Relaxed surfaces of AgIn3As2Te2 (P-4m2)

Miller indices refer to the conventional cell with roughly a = 4.5 Å, c = 12.9 Å. A slab's termination, or an adsorbate's site, needn't be the most stable one. Unless it was free, the lattice is the bulk crystal's, which may come from another functional.

A (114) slab (5 Ag, 10 As, 15 In and 10 Te atoms), relaxed in r2SCAN+rVV10:
40
Lattice="6.2067 0 0 0 17.7889 0 0 0 23.5925" pbc="T T F"
Te 1.422 6.813 6.637
Te 1.636 11.587 7.18
As 1.654 2.39 7.253
As 1.676 15.956 7.309
Ag 0.575 9.095 7.826
In 0.391 4.602 7.854
In 0.345 0.298 8.047
In 0.305 13.884 8.011
Ag 2.568 7.093 9.103
Te 4.527 9.167 9.413
In 3.026 2.427 9.516
Te 4.41 4.882 9.547
In 3.045 11.525 9.606
In 2.986 15.903 9.626
As 4.548 0.257 9.712
As 4.537 13.729 9.697
Te 1.476 7.041 11.691
In 6.095 9.352 11.726
Ag 6.037 4.796 11.796
As 1.475 11.508 11.754
In 6.161 13.69 11.796
As 1.475 15.872 11.838
In 6.095 0.239 11.867
Te 1.476 2.55 11.902
As 4.548 9.334 13.88
As 4.537 13.651 13.895
Te 4.41 4.709 14.046
In 2.986 11.477 13.966
In 3.045 15.855 13.986
In 3.026 7.164 14.077
Te 4.527 0.424 14.18
Ag 2.568 2.498 14.489
In 0.345 9.293 15.545
In 0.305 13.496 15.581
In 0.391 4.989 15.738
Ag 0.575 0.496 15.766
As 1.654 7.201 16.34
As 1.676 11.424 16.284
Te 1.636 15.793 16.412
Te 1.422 2.778 16.956

A (100) slab (3 Ag, 6 As, 9 In and 6 Te atoms), relaxed in r2SCAN+rVV10 with the first 8 atoms held:
24
Lattice="4.3888 0 0 0 12.7418 0 0 0 25.3719" pbc="T T F"
Ag 0 0 11.589
As 2.194 4.884 11.589
In 0 6.371 11.589
Te 2.194 11.077 11.589
Te 0 1.665 13.783
In 2.194 3.401 13.783
As 0 7.858 13.783
In 2.194 9.341 13.783
As 2.194 4.749 7.019
Te 2.194 10.83 6.955
In 0 5.994 7.747
Ag 0 12.179 7.805
In 2.194 3.433 9.313
In 2.194 9.415 9.285
Te 0 1.671 9.371
As 0 7.94 9.488
As 2.194 4.876 15.962
In 0 6.427 16.034
Te 2.194 11.191 15.973
Ag 0 0.237 16.172
In 2.194 2.776 17.483
In 2.194 8.965 17.633
As 0 7.708 18.351
Te 0 1.55 18.668

A (201) slab (5 Ag, 10 As, 15 In and 10 Te atoms), relaxed in r2SCAN+rVV10 with the first 16 atoms held:
40
Lattice="4.3888 0 0 0 25.8587 0 0 0 24.9301" pbc="T T F"
As 0 19.928 10.414
In 2.194 21.39 10.665
Te 2.194 10.171 10.96
Ag 0 11.812 11.242
Te 0 0.524 11.525
In 2.194 2.235 11.82
As 2.194 16.625 12.071
In 0 18.09 12.324
As 0 6.626 12.576
In 2.194 8.088 12.828
Te 2.194 22.728 13.122
Ag 0 24.369 13.405
Te 0 13.081 13.688
In 2.194 14.791 13.982
As 2.194 3.324 14.234
In 0 4.789 14.486
Te 0 1.045 7.01
As 2.194 17.089 7.579
In 2.194 2.334 8.03
As 0 7.181 7.995
In 0 18.203 8.441
Te 2.194 23.277 8.623
In 2.194 8.3 8.913
Ag 0 24.815 9.147
Te 0 13.707 9.209
In 2.194 15.413 9.664
As 2.194 4.072 9.931
In 0 5.588 10.102
As 0 19.232 14.686
In 2.194 0.736 14.909
Ag 0 10.808 15.039
In 2.194 20.655 15.079
Te 2.194 9.272 15.403
In 0 16.994 16.032
Te 0 25.568 16.284
As 2.194 15.626 16.508
In 2.194 6.761 16.633
Ag 0 22.906 16.823
As 0 5.435 17.07
Te 2.194 21.576 17.664

A (312) slab (8 Ag, 16 As, 24 In and 16 Te atoms), relaxed in r2SCAN+rVV10 with the first 24 atoms held:
64
Lattice="13.8785 0 0 5.5514 13.0406 0 0 0 24.9779" pbc="T T F"
Ag 2.776 1.772 10.636
In 12.491 8.293 10.636
Te 14.572 3.547 10.96
As 10.409 9.893 10.998
In 5.551 5.391 11.268
In 15.266 11.49 11.36
As 3.47 6.988 11.631
Te 7.633 0.293 11.669
Ag 12.491 2.068 11.992
In 8.327 8.588 11.992
Te 10.409 3.843 12.316
As 6.245 10.188 12.354
In 15.266 5.686 12.624
In 11.103 11.785 12.716
Te 3.47 0.588 13.025
As 13.185 7.283 12.987
Ag 8.327 2.363 13.348
In 4.164 8.884 13.348
Te 6.245 4.138 13.672
As 15.96 10.484 13.71
In 11.103 5.982 13.98
In 6.939 12.081 14.072
As 9.021 7.579 14.343
Te 13.185 0.884 14.381
Te 11.708 12.543 7.31
As 15.808 6.322 7.419
In 14.572 11.765 7.575
Te 8.977 3.301 7.794
In 4.182 5.251 8.083
As 4.652 9.546 8.069
Ag 10.241 1.097 8.505
In 6.004 7.394 8.467
As 11.671 6.635 8.761
Te 7.479 12.827 8.798
In 13.935 5.409 8.926
Ag 7.294 1.45 9.031
In 9.908 11.595 9.064
In 16.538 8.193 9.251
As 14.444 9.755 9.589
Te 4.991 3.101 9.678
In 9.865 5.011 9.786
In 5.576 11.085 9.938
As 7.719 6.652 10.321
Te 17.387 13.022 10.348
Ag 4.149 2.66 14.731
In 13.999 9.123 14.806
Te 1.973 4.452 15.145
As 11.775 10.826 15.14
In 7.099 6.047 15.425
Ag 13.291 3.354 15.54
In 16.722 12.225 15.477
As 5.046 7.699 15.604
In 9.329 9.827 15.65
Te 9.293 1.293 15.828
In 6.796 0.21 16.027
In 16.517 6.939 16.221
Te 11.62 5.189 16.593
As 7.511 11.399 16.619
Ag 9.254 3.948 16.707
In 5.293 9.991 16.777
Te 5.197 2.146 17.277
As 15.142 8.859 17.282
As 16.796 10.689 17.671
Te 6.849 4.355 17.82

A (313) slab (8 Ag, 16 As, 24 In and 16 Te atoms), relaxed in r2SCAN+rVV10 with the first 25 atoms held:
64
Lattice="13.4764 0 0 -1.4293 13.8047 0 0 0 24.8333" pbc="T T F"
As 1.759 5.066 10.433
In -0.357 9.73 10.632
Te 11.478 7.467 10.752
Ag 9.189 12.114 10.895
Te 7.614 9.858 11.037
In 6.687 0.692 11.158
As 3.856 12.259 11.357
In 3.165 3.118 11.554
As 1.759 0.88 11.752
In -0.357 5.544 11.951
Te 11.478 3.281 12.072
Ag 9.189 7.928 12.214
Te 7.614 5.672 12.356
In 5.258 10.311 12.477
As 3.856 8.073 12.676
In 1.736 12.737 12.874
As 0.33 10.499 13.071
In 13.119 1.358 13.27
Te 10.048 12.9 13.391
Ag 9.189 3.742 13.533
Te 7.614 1.486 13.676
In 5.258 6.125 13.796
As 3.856 3.887 13.995
In 1.736 8.551 14.193
As 0.33 6.313 14.391
As 5.238 10.925 7.445
As 1.547 13.15 7.629
Te 12.807 1.893 7.929
Te 8.67 4.258 7.881
In 3.833 1.649 8.286
In 1.593 3.4 8.38
As 4.978 6.51 8.539
In 5.936 8.823 8.781
As 1.541 9.12 8.92
Ag 10.237 5.996 8.992
In 2.95 11.341 8.977
In 6.791 12.094 9.045
Ag 10.764 3.147 9.329
Te 11.358 11.485 9.28
In -0.472 13.745 9.305
In 6.73 4.979 9.745
Te 9.239 0.631 9.888
As 5.367 2.665 10.105
In 3.057 7.405 10.186
In 11.777 10.951 14.648
Te 9.748 8.917 14.848
In 11.381 6.728 15.023
Ag 7.925 13.581 14.993
In 5.389 2.122 15.144
Te 6.098 11.218 15.062
As 2.418 13.739 15.275
Ag 7.073 8.733 15.647
As 0.166 2.002 15.821
In 3.421 11.421 15.892
In 2.021 4.557 16.148
In 11.05 2.091 16.243
Te 9.931 4.672 16.201
In -0.016 13.506 16.229
Te 5.573 6.704 16.51
Ag 7.21 4.598 16.647
As 1.693 9.697 16.718
As -0.394 11.04 17.009
Te 9.055 0.638 17.615
Te 6.711 2.176 17.734

A (110) slab (6 Ag, 12 As, 18 In and 12 Te atoms), relaxed in r2SCAN+rVV10:
48
Lattice="6.2067 0 0 0 12.7418 0 0 0 33.02" pbc="T T F"
As 3.902 8.252 7.243
Te 1.971 10.075 7.179
In 5.934 9.196 8.814
In 0.857 4.5 8.988
In 3.001 6.618 9.094
Ag 2.458 11.935 9.135
Te 1.757 1.826 9.817
As 4.687 4.938 10.28
Te 4.739 11.189 10.443
As 1.337 7.978 10.591
Ag 0.38 0.253 11.574
In 3.178 3.318 11.769
In 3.089 9.457 11.948
In 6.086 6.356 12.043
Te 4.795 1.618 13.278
As 1.572 4.799 13.377
Te 1.511 11.211 13.434
As 4.566 7.903 13.523
Ag 3.234 0.047 14.901
In 0.001 3.376 14.959
In 3.028 6.333 14.985
In 6.195 9.405 14.971
Te 1.576 1.613 16.461
As 4.624 4.856 16.502
As 1.521 7.886 16.518
Te 4.679 11.128 16.559
In 3.092 3.337 18.049
In 6.131 6.409 18.035
In 3.105 9.366 18.061
Ag 0.131 12.695 18.119
As 1.463 4.838 19.497
Te 4.615 1.531 19.586
As 4.675 7.943 19.643
Te 1.692 11.124 19.742
In 2.983 6.386 20.977
In 6.193 3.285 21.072
In 0.075 9.424 21.251
Ag 3.483 12.489 21.446
As 4.441 4.763 22.429
Te 1.635 1.553 22.577
As 1.584 7.803 22.74
Te 4.861 10.916 23.203
Ag 5.561 0.807 23.885
In 6.104 6.124 23.926
In 3.96 8.241 24.032
In 2.831 3.546 24.206
Te 5.074 2.667 25.841
As 0.799 4.489 25.777

A (311) slab (8 Ag, 16 As, 24 In and 16 Te atoms), relaxed in r2SCAN+rVV10 with the first 24 atoms held:
64
Lattice="13.4764 0 0 4.2878 13.1996 0 0 0 25.2766" pbc="T T F"
In 7.453 3.416 10.649
Te 4.433 9.504 10.83
In 12.405 9.104 10.971
As 5.333 1.916 11.178
Ag 13.476 1.459 11.339
As 10.288 7.602 11.5
In 5.36 7.014 11.707
Te 11.187 0.014 11.849
In 10.311 12.702 12.029
Te 3.004 5.591 12.209
In 10.975 5.19 12.35
As 8.191 11.202 12.558
Ag 16.335 10.745 12.719
As 8.859 3.689 12.88
In 3.93 3.101 13.087
Te 14.046 9.3 13.228
In 8.882 8.789 13.409
Te 1.574 1.677 13.589
In 9.546 1.277 13.73
As 6.762 7.289 13.937
Ag 14.906 6.832 14.098
As 11.717 12.975 14.259
In 6.789 12.387 14.467
Te 12.617 5.387 14.608
Te 15.007 11.433 7.412
As 10.827 6.485 7.664
Te 2.772 4.298 7.768
In 4.337 6.818 8.136
Ag 17.314 12.444 8.114
As 7.94 9.582 8.189
As 8.76 2.363 8.544
Te 13.039 7.73 8.529
Ag 3.077 9.424 8.456
In 10.669 4.12 8.776
In 10.12 10.611 8.814
In 8.809 7.261 9.322
Te 1.668 0.144 9.415
In 9.815 0.072 9.37
In 3.516 2.258 9.351
As 6.586 5.816 9.659
Ag 14.807 5.768 9.755
As 11.943 11.65 10.215
In 6.89 10.8 10.319
Te 12.799 3.983 10.567
In 7.504 4.941 14.867
Te 4.488 10.839 15.029
In 12.523 10.633 15.137
As 5.355 3.355 15.319
As 10.425 9.139 15.535
Ag 13.673 3.022 15.729
In 5.381 8.256 15.948
In 10.534 6.593 16.03
Te 10.917 1.698 16.149
In 5.779 0.815 16.178
Ag 15.909 12.202 16.15
Te 2.869 7.138 16.543
In 3.316 4.411 16.677
In 8.431 10.079 16.924
As 7.892 12.663 16.887
In 8.479 0.483 17.252
As 8.413 5.816 17.286
Te 13.814 10.999 17.556
As 7.214 7.928 17.876
Te 1.7 2.768 17.984

A (312) slab (8 Ag, 16 As, 24 In and 16 Te atoms), relaxed in r2SCAN+rVV10 with the first 26 atoms held:
64
Lattice="13.8785 0 0 5.5514 13.0406 0 0 0 25.1566" pbc="T T F"
Ag 6.939 1.477 10.544
In 16.654 7.997 10.544
Te 4.857 3.252 10.868
As 14.572 9.598 10.906
In 9.715 5.096 11.176
In 5.551 11.194 11.268
As 7.633 6.692 11.539
Te 17.348 13.038 11.577
Ag 2.776 1.772 11.9
In 12.491 8.293 11.9
Te 14.572 3.547 12.224
As 10.409 9.893 12.262
In 5.551 5.391 12.532
In 15.266 11.49 12.624
Te 7.633 0.293 12.933
As 3.47 6.988 12.895
Ag 12.491 2.068 13.256
In 8.327 8.588 13.256
Te 10.409 3.843 13.58
As 6.245 10.188 13.618
In 15.266 5.686 13.888
In 11.103 11.785 13.98
Te 3.47 0.588 14.289
As 13.185 7.283 14.251
Ag 8.327 2.363 14.612
In 4.164 8.884 14.612
Te 15.888 12.203 7.177
In 4.891 11.38 7.457
Te 12.984 2.95 7.8
As 6.845 5.443 7.793
As 8.828 9.195 7.962
Ag 0.556 0.768 8.289
As 16.032 6.301 8.591
In 10.465 7.476 8.722
Te 11.68 12.522 8.665
In 4.464 5.134 8.84
Ag 11.531 0.932 8.968
Te 8.524 3.727 8.96
In 14.101 11.267 8.953
In 6.909 7.763 9.232
As 4.804 9.379 9.473
In 14.279 4.606 9.616
In 9.754 10.835 9.874
Te 7.669 12.736 10.199
As 12.003 6.225 10.273
Te 6.18 4.171 15.028
As 15.874 10.532 15.038
In 11.224 5.845 15.262
Ag 3.685 3.038 15.442
In 6.988 11.951 15.384
As 9.163 7.466 15.545
Te 13.522 1.074 15.719
In 16.609 12.931 15.824
In 6.752 6.687 16.096
In 13.649 9.088 16.326
As 11.715 11.024 16.447
Te 15.86 4.877 16.513
Ag 13.464 3.684 16.704
In 9.439 9.803 16.683
Te 9.452 1.835 17.113
As 5.316 8.572 17.123
Te 11.004 4.131 17.64
As 7.018 10.417 17.556
In 16.052 7.778 17.839

A (213) slab (6 Ag, 12 As, 18 In and 12 Te atoms), relaxed in r2SCAN+rVV10 with the first 18 atoms held:
48
Lattice="9.8136 0 0 -1.9627 14.0365 0 0 0 24.7465" pbc="T T F"
Te 1.963 5.217 10.42
In -0.981 13.831 10.763
Te 8.832 1.782 10.926
In 5.888 10.723 11.118
As 3.925 12.485 11.385
In 2.944 7.616 11.473
As 0.981 9.374 11.742
Ag 0 4.117 12.009
Te 7.851 6.04 12.201
In 6.87 0.618 12.545
Te 4.907 2.605 12.708
In 1.963 11.547 12.9
As 0 13.308 13.167
In -0.981 8.439 13.255
As 6.87 10.197 13.524
Ag 5.888 4.94 13.791
Te 3.925 6.863 13.983
In 2.944 1.441 14.327
Te 6.594 0.219 7.156
As 1.667 11.008 7.606
In 5.974 11.944 7.769
As 8.404 8.031 7.94
In 3.958 9.972 8.057
Te 5.764 4.546 8.256
Te 2.719 0.978 8.922
Ag 7.105 2.297 8.876
In 0.172 6.476 8.959
In 2.745 13.064 8.976
In -0.01 9.925 9.318
In 6.743 6.692 9.649
As 7.831 11.702 9.604
Ag 4.335 2.972 9.991
As 4.877 8.521 10.022
Te 1.003 3.541 14.602
In 7.951 12.346 14.778
As 7.807 0.087 14.996
Ag 1.549 6.198 15.059
In 5.151 9.114 15.235
As 3.088 10.836 15.175
In 8.341 2.636 15.481
In 3.466 13.316 15.875
Te -0.315 7.885 15.978
In 0.773 10.452 16.278
Te 6.41 4.18 16.508
As 3.264 0.405 16.8
Ag 6.922 6.787 16.833
As -0.405 12.625 17.067
Te 5.803 9.022 17.819

A (101) slab (3 Ag, 6 As, 9 In and 6 Te atoms), relaxed in r2SCAN+rVV10 with the first 8 atoms held:
24
Lattice="4.3888 0 0 0 13.4764 0 0 0 26.2251" pbc="T T F"
As 2.194 3.189 11.35
In 0 4.594 11.834
Te 0 12.907 12.376
In 2.194 1.072 12.941
Te 2.194 9.043 13.366
Ag 0 10.618 13.908
As 0 5.285 14.393
In 2.194 6.687 14.876
As 2.194 4.497 7.042
Te 0 0.824 8.121
In 0 5.428 8.101
In 2.194 2.438 8.734
Te 2.194 10.464 9.017
Ag 0 11.989 9.699
As 0 6.784 10.355
In 2.194 8.248 10.615
As 2.194 1.796 15.486
In 0 3.193 15.994
Te 0 11.567 16.568
In 2.194 13.24 17.156
Ag 0 9.035 17.387
Te 2.194 7.469 17.639
In 2.194 4.801 18.472
As 0 3.406 18.662
